Relaxed crystal structures

Sr11Ga4Sn3 (Fm-3m), relaxed in PBEsol:
{"group": "Fm-3m", "cell": {"a": 17.004}, "sites": [["Sr", "4a", 0, 0, 0], ["Sr", "4b", 0.5, 0.5, 0.5], ["Sr", "32f", 0.3691, 0.3691, 0.3691], ["Sr", "48h", 0, 0.1677, 0.1677], ["Ga", "32f", 0.1939, 0.1939, 0.1939], ["Sn", "24e", 0.2827, 0, 0]]}

Sr11In3Ga4 (Fm-3m), relaxed in PBEsol:
{"group": "Fm-3m", "cell": {"a": 17.128}, "sites": [["Sr", "4a", 0, 0, 0], ["Sr", "4b", 0.5, 0.5, 0.5], ["Sr", "32f", 0.367, 0.367, 0.367], ["Sr", "48h", 0, 0.1691, 0.1691], ["In", "24e", 0.2802, 0, 0], ["Ga", "32f", 0.194, 0.194, 0.194]]}
